Relaxed structures: Fm-3m TaC(100) on C2/m As2Te3(001)

12 cells of TaC(100) on 4 of As2Te3(001), with [011] along [130]; the film is strained by +2.6% and −3.5% in the plane and +0.3% along its normal. The learned potential PET-MAD placed the film on the substrate, for up to three pairs of terminations. DFT then relaxed up to 6 Å on each side of the interface, with the rest of the substrate held and the rest of the film rigid, and the same atoms of each slab alone.

The interface (48 As, 72 C, 72 Ta and 72 Te atoms), relaxed in r2SCAN+rVV10:
264
Lattice="-6.0325 7.3267 0 -10.0541 -7.3267 0 0 0 56" pbc="T T F"
As -12.05 -0.349 6.874
As -8.029 -0.349 6.874
As -4.007 -0.349 6.874
As -6.018 6.978 6.874
Te -10.051 -5.224 7.721
Te -12.062 2.103 7.721
Te -8.04 2.103 7.721
Te -4.019 2.103 7.721
Te -14.062 -1.419 8.311
Te -10.04 -1.419 8.311
Te -6.018 -1.419 8.311
Te -1.997 -1.419 8.311
As -14.079 1.299 9.69
As -10.057 1.299 9.69
As -6.036 1.299 9.69
As -2.014 1.299 9.69
Te -12.064 -3.521 10.787
Te -8.043 -3.521 10.787
Te -10.053 3.805 10.787
Te -6.032 3.805 10.787
Te -10.056 -7.03 11.442
Te -12.066 0.297 11.442
Te -8.045 0.297 11.442
Te -4.023 0.297 11.442
As -10.054 -4.503 12.539
As -12.065 2.824 12.539
As -8.043 2.824 12.539
As -4.022 2.824 12.539
Te -14.076 -1.884 13.998
Te -10.054 -1.884 13.998
Te -6.032 -1.884 13.998
Te -8.043 5.442 13.998
Te -8.043 -5.407 14.47
Te -10.054 1.92 14.47
Te -6.032 1.92 14.47
Te -2.011 1.92 14.47
As -12.065 -2.974 15.496
As -8.043 -2.974 15.496
As -10.054 4.353 15.496
As -6.032 4.353 15.496
As -10.054 -6.782 16.75
As -12.065 0.545 16.75
As -8.043 0.545 16.75
As -4.022 0.545 16.75
Te -10.054 -4.349 17.777
Te -6.032 -4.349 17.777
Te -8.043 2.978 17.777
Te -4.022 2.978 17.777
Te -14.076 -0.545 18.248
Te -10.054 -0.545 18.248
Te -6.032 -0.545 18.248
Te -2.011 -0.545 18.248
As -8.043 -5.253 19.708
As -10.054 2.074 19.708
As -6.032 2.073 19.708
As -2.011 2.074 19.708
Te -12.065 -2.721 20.793
Te -8.043 -2.721 20.793
Te -4.022 -2.721 20.793
Te -6.032 4.606 20.793
Te -10.054 -6.225 21.443
Te -12.065 1.102 21.443
Te -8.043 1.101 21.443
Te -4.022 1.101 21.443
As -10.054 -3.693 22.528
As -6.032 -3.693 22.528
As -8.043 3.634 22.528
As -4.022 3.634 22.528
Te -14.076 -1.075 23.988
Te -10.054 -1.075 23.988
Te -6.032 -1.075 23.988
Te -2.011 -1.075 23.988
Te -12.065 -4.597 24.46
Te -8.043 -4.597 24.46
Te -10.054 2.729 24.46
Te -6.033 2.729 24.46
As -12.065 -2.164 25.486
As -8.043 -2.164 25.486
As -4.022 -2.164 25.486
As -6.033 5.162 25.486
As -10.054 -5.972 26.74
As -12.065 1.354 26.74
As -8.043 1.355 26.74
As -4.022 1.354 26.74
Te -10.054 -3.539 27.766
Te -6.032 -3.539 27.766
Te -8.043 3.788 27.766
Te -4.022 3.788 27.766
Te -14.076 0.265 28.238
Te -10.054 0.265 28.238
Te -6.032 0.265 28.238
Te -2.011 0.265 28.238
As -12.065 -4.444 29.698
As -8.043 -4.444 29.698
As -10.054 2.883 29.698
As -6.032 2.883 29.698
Te -5.911 5.416 30.779
Te -4.104 -2.017 30.867
Te -8.061 -2.051 31.079
Te -11.978 -2.008 31.077
Te -12.098 1.698 31.277
Te -10.064 -5.53 31.351
Te -8.017 1.946 31.44
Te -4.061 1.954 31.396
As -8.237 4.384 32.514
As -4.079 4.456 32.538
As -10.014 -3.068 32.661
As -5.864 -3.382 32.974
Te -3.492 -0.263 33.985
Te -9.748 3.071 34.412
Te -9.767 -6.314 34.989
Te -7.606 -4.09 34.974
Te -12.185 -3.701 35.007
Te -7.223 0.119 35.035
Te -11.491 0.292 35.028
Te -6.309 4.172 35.032
As -5.184 -1.937 35.13
As -9.266 -1.605 35.106
As -13.593 -1.358 35.135
As -1.487 -0.843 35.447
Ta -9.79 -6.08 37.919
Ta -7.28 -4.243 37.93
C -9.565 -3.947 37.868
Ta -11.836 -3.65 37.916
Ta -4.789 -2.392 37.937
C -7.051 -2.101 37.906
Ta -9.324 -1.808 37.936
C -11.563 -1.51 37.915
Ta -13.828 -1.203 37.933
C -4.522 -0.263 37.87
Ta -6.817 0.049 37.931
C -9.072 0.342 37.907
Ta -11.315 0.634 37.922
C -13.581 0.945 37.889
C -2.024 1.541 37.896
C -6.545 2.162 37.903
C -11.072 2.78 37.852
C -4.035 3.982 37.909
C -8.558 4.596 37.896
C -6.013 6.421 37.936
Ta -2.272 -0.595 37.996
Ta -4.269 1.85 38.037
Ta -8.829 2.479 38.016
Ta -6.275 4.268 37.961
C -9.807 -6.08 40.11
C -7.301 -4.247 40.103
Ta -9.557 -3.942 40.14
C -11.82 -3.641 40.108
C -4.788 -2.42 40.101
Ta -7.04 -2.102 40.142
C -9.31 -1.81 40.108
Ta -11.577 -1.503 40.145
C -13.824 -1.194 40.109
C -2.266 -0.583 40.14
C -6.8 0.027 40.116
C -11.322 0.638 40.114
Ta -13.605 0.935 40.145
C -4.276 1.855 40.111
C -8.818 2.467 40.102
Ta -11.09 2.781 40.146
C -6.296 4.297 40.129
Ta -4.555 -0.298 40.162
Ta -9.05 0.311 40.154
Ta -1.977 1.541 40.16
Ta -6.553 2.157 40.166
Ta -4.026 4.018 40.164
Ta -8.568 4.622 40.164
Ta -6.021 6.431 40.156
Ta -9.809 -6.079 42.336
Ta -7.299 -4.249 42.328
Ta -11.828 -3.639 42.336
Ta -4.791 -2.416 42.33
Ta -9.31 -1.81 42.33
Ta -13.83 -1.195 42.336
Ta -2.263 -0.589 42.337
Ta -6.803 0.028 42.332
Ta -11.319 0.636 42.333
Ta -4.281 1.856 42.328
Ta -8.807 2.468 42.323
Ta -6.29 4.295 42.337
C -9.559 -3.944 42.385
C -7.051 -2.112 42.389
C -11.571 -1.501 42.39
C -4.532 -0.279 42.39
C -9.063 0.33 42.388
C -13.58 0.943 42.388
C -2.019 1.552 42.392
C -6.546 2.162 42.394
C -11.073 2.772 42.385
C -4.03 3.992 42.393
C -8.558 4.603 42.394
C -6.04 6.435 42.394
C -9.812 -6.08 44.598
C -7.299 -4.249 44.598
Ta -9.561 -3.943 44.598
C -11.823 -3.638 44.598
C -4.785 -2.417 44.598
Ta -7.048 -2.112 44.598
C -9.31 -1.807 44.598
Ta -11.572 -1.501 44.598
C -13.834 -1.196 44.598
C -2.272 -0.586 44.598
Ta -4.534 -0.28 44.598
C -6.796 0.025 44.598
Ta -9.058 0.33 44.598
C -11.32 0.636 44.598
Ta -13.583 0.941 44.598
Ta -2.02 1.552 44.598
C -4.283 1.857 44.598
Ta -6.545 2.162 44.598
C -8.807 2.467 44.598
Ta -11.069 2.773 44.598
Ta -4.031 3.994 44.598
C -6.293 4.299 44.598
Ta -8.556 4.604 44.598
Ta -6.042 6.436 44.598
Ta -9.814 -6.082 46.77
Ta -7.3 -4.25 46.77
C -9.563 -3.945 46.849
Ta -11.824 -3.64 46.77
Ta -4.787 -2.419 46.77
C -7.05 -2.113 46.849
Ta -9.311 -1.808 46.77
C -11.574 -1.503 46.849
Ta -13.835 -1.197 46.77
Ta -2.273 -0.587 46.77
C -4.536 -0.282 46.849
Ta -6.797 0.024 46.77
C -9.061 0.329 46.849
Ta -11.322 0.634 46.77
C -13.585 0.939 46.849
C -2.023 1.55 46.849
Ta -4.284 1.855 46.77
C -6.547 2.161 46.849
Ta -8.808 2.466 46.77
C -11.072 2.771 46.849
C -4.034 3.992 46.849
Ta -6.295 4.298 46.77
C -8.558 4.603 46.849
C -6.045 6.434 46.849
Ta -9.558 -3.943 48.909
Ta -7.044 -2.111 48.909
Ta -11.569 -1.501 48.909
Ta -4.531 -0.28 48.909
Ta -9.055 0.331 48.909
Ta -13.579 0.942 48.909
Ta -2.017 1.552 48.909
Ta -6.542 2.163 48.909
Ta -11.066 2.773 48.909
Ta -4.028 3.994 48.909
Ta -8.552 4.605 48.909
Ta -6.039 6.437 48.909
C -9.809 -6.081 49.14
C -7.296 -4.249 49.14
C -11.82 -3.639 49.14
C -4.782 -2.417 49.14
C -9.306 -1.807 49.14
C -13.831 -1.196 49.14
C -2.269 -0.586 49.14
C -6.793 0.025 49.14
C -11.317 0.635 49.14
C -4.279 1.856 49.14
C -8.804 2.467 49.14
C -6.29 4.299 49.14

The strained slab of Fm-3m TaC(100) alone (72 C and 72 Ta atoms), relaxed in r2SCAN+rVV10:
144
Lattice="-6.0325 7.3267 0 -10.0541 -7.3267 0 0 0 25.6" pbc="T T F"
C -9.541 -3.922 7.144
C -7.027 -2.09 7.144
C -11.552 -1.479 7.144
C -4.514 -0.258 7.144
C -9.038 0.352 7.144
C -13.563 0.963 7.144
C -2 1.573 7.144
C -6.525 2.184 7.144
C -11.049 2.794 7.144
C -4.011 4.016 7.144
C -8.536 4.626 7.144
C -6.022 6.458 7.144
Ta -9.792 -6.059 7.361
Ta -7.279 -4.227 7.361
Ta -11.803 -3.616 7.361
Ta -4.765 -2.395 7.361
Ta -9.29 -1.785 7.361
Ta -13.814 -1.174 7.361
Ta -2.252 -0.564 7.361
Ta -6.776 0.047 7.361
Ta -11.3 0.658 7.361
Ta -4.263 1.879 7.361
Ta -8.787 2.489 7.361
Ta -6.273 4.321 7.361
C -9.793 -6.059 9.434
C -7.279 -4.227 9.434
C -11.804 -3.616 9.434
C -4.766 -2.395 9.434
C -9.29 -1.785 9.434
C -13.814 -1.174 9.434
C -2.252 -0.564 9.434
C -6.777 0.047 9.434
C -11.301 0.657 9.434
C -4.263 1.878 9.434
C -8.787 2.489 9.434
C -6.274 4.321 9.434
Ta -9.541 -3.922 9.493
Ta -7.028 -2.09 9.493
Ta -11.552 -1.48 9.493
Ta -4.514 -0.259 9.493
Ta -9.039 0.352 9.493
Ta -13.563 0.963 9.493
Ta -2.001 1.573 9.493
Ta -6.525 2.184 9.493
Ta -11.049 2.794 9.493
Ta -4.011 4.015 9.493
Ta -8.536 4.626 9.493
Ta -6.022 6.458 9.493
Ta -9.792 -6.058 11.643
Ta -7.279 -4.227 11.643
Ta -11.803 -3.616 11.643
Ta -4.765 -2.395 11.643
Ta -9.29 -1.785 11.643
Ta -13.814 -1.174 11.643
Ta -2.252 -0.563 11.643
Ta -6.776 0.047 11.643
Ta -11.3 0.658 11.643
Ta -4.263 1.879 11.643
Ta -8.787 2.489 11.643
Ta -6.274 4.321 11.643
C -9.541 -3.922 11.707
C -7.027 -2.09 11.707
C -11.552 -1.479 11.707
C -4.514 -0.258 11.707
C -9.038 0.352 11.707
C -13.562 0.963 11.707
C -2 1.573 11.707
C -6.525 2.184 11.707
C -11.049 2.794 11.707
C -4.011 4.016 11.707
C -8.536 4.626 11.707
C -6.022 6.458 11.707
C -9.792 -6.058 13.913
C -7.279 -4.227 13.913
Ta -9.541 -3.921 13.913
C -11.803 -3.616 13.913
C -4.765 -2.395 13.913
Ta -7.028 -2.09 13.913
C -9.29 -1.785 13.913
Ta -11.552 -1.479 13.913
C -13.814 -1.174 13.913
C -2.252 -0.563 13.913
Ta -4.514 -0.258 13.913
C -6.776 0.047 13.913
Ta -9.038 0.352 13.913
C -11.301 0.658 13.913
Ta -13.563 0.963 13.913
Ta -2.001 1.573 13.913
C -4.263 1.879 13.913
Ta -6.525 2.184 13.913
C -8.787 2.489 13.913
Ta -11.049 2.795 13.913
Ta -4.011 4.016 13.913
C -6.274 4.321 13.913
Ta -8.536 4.626 13.913
Ta -6.022 6.458 13.913
Ta -9.794 -6.06 16.086
Ta -7.28 -4.228 16.086
Ta -11.804 -3.618 16.086
Ta -4.767 -2.397 16.086
Ta -9.291 -1.786 16.086
Ta -13.815 -1.175 16.086
Ta -2.253 -0.565 16.086
Ta -6.777 0.046 16.086
Ta -11.302 0.656 16.086
Ta -4.264 1.877 16.086
Ta -8.788 2.488 16.086
Ta -6.275 4.319 16.086
C -9.543 -3.923 16.165
C -7.03 -2.091 16.165
C -11.554 -1.481 16.165
C -4.516 -0.26 16.165
C -9.041 0.351 16.165
C -13.565 0.962 16.165
C -2.003 1.572 16.165
C -6.527 2.183 16.165
C -11.052 2.793 16.165
C -4.014 4.014 16.165
C -8.538 4.625 16.165
C -6.025 6.456 16.165
Ta -9.538 -3.921 18.224
Ta -7.024 -2.089 18.224
Ta -11.549 -1.479 18.224
Ta -4.511 -0.257 18.224
Ta -9.035 0.353 18.224
Ta -13.56 0.964 18.224
Ta -1.997 1.574 18.224
Ta -6.522 2.185 18.224
Ta -11.046 2.795 18.224
Ta -4.008 4.016 18.224
Ta -8.533 4.627 18.224
Ta -6.019 6.459 18.224
C -9.789 -6.059 18.456
C -7.276 -4.227 18.456
C -11.8 -3.617 18.456
C -4.762 -2.396 18.456
C -9.287 -1.785 18.456
C -13.811 -1.174 18.456
C -2.249 -0.564 18.456
C -6.773 0.047 18.456
C -11.297 0.657 18.456
C -4.26 1.878 18.456
C -8.784 2.489 18.456
C -6.27 4.321 18.456
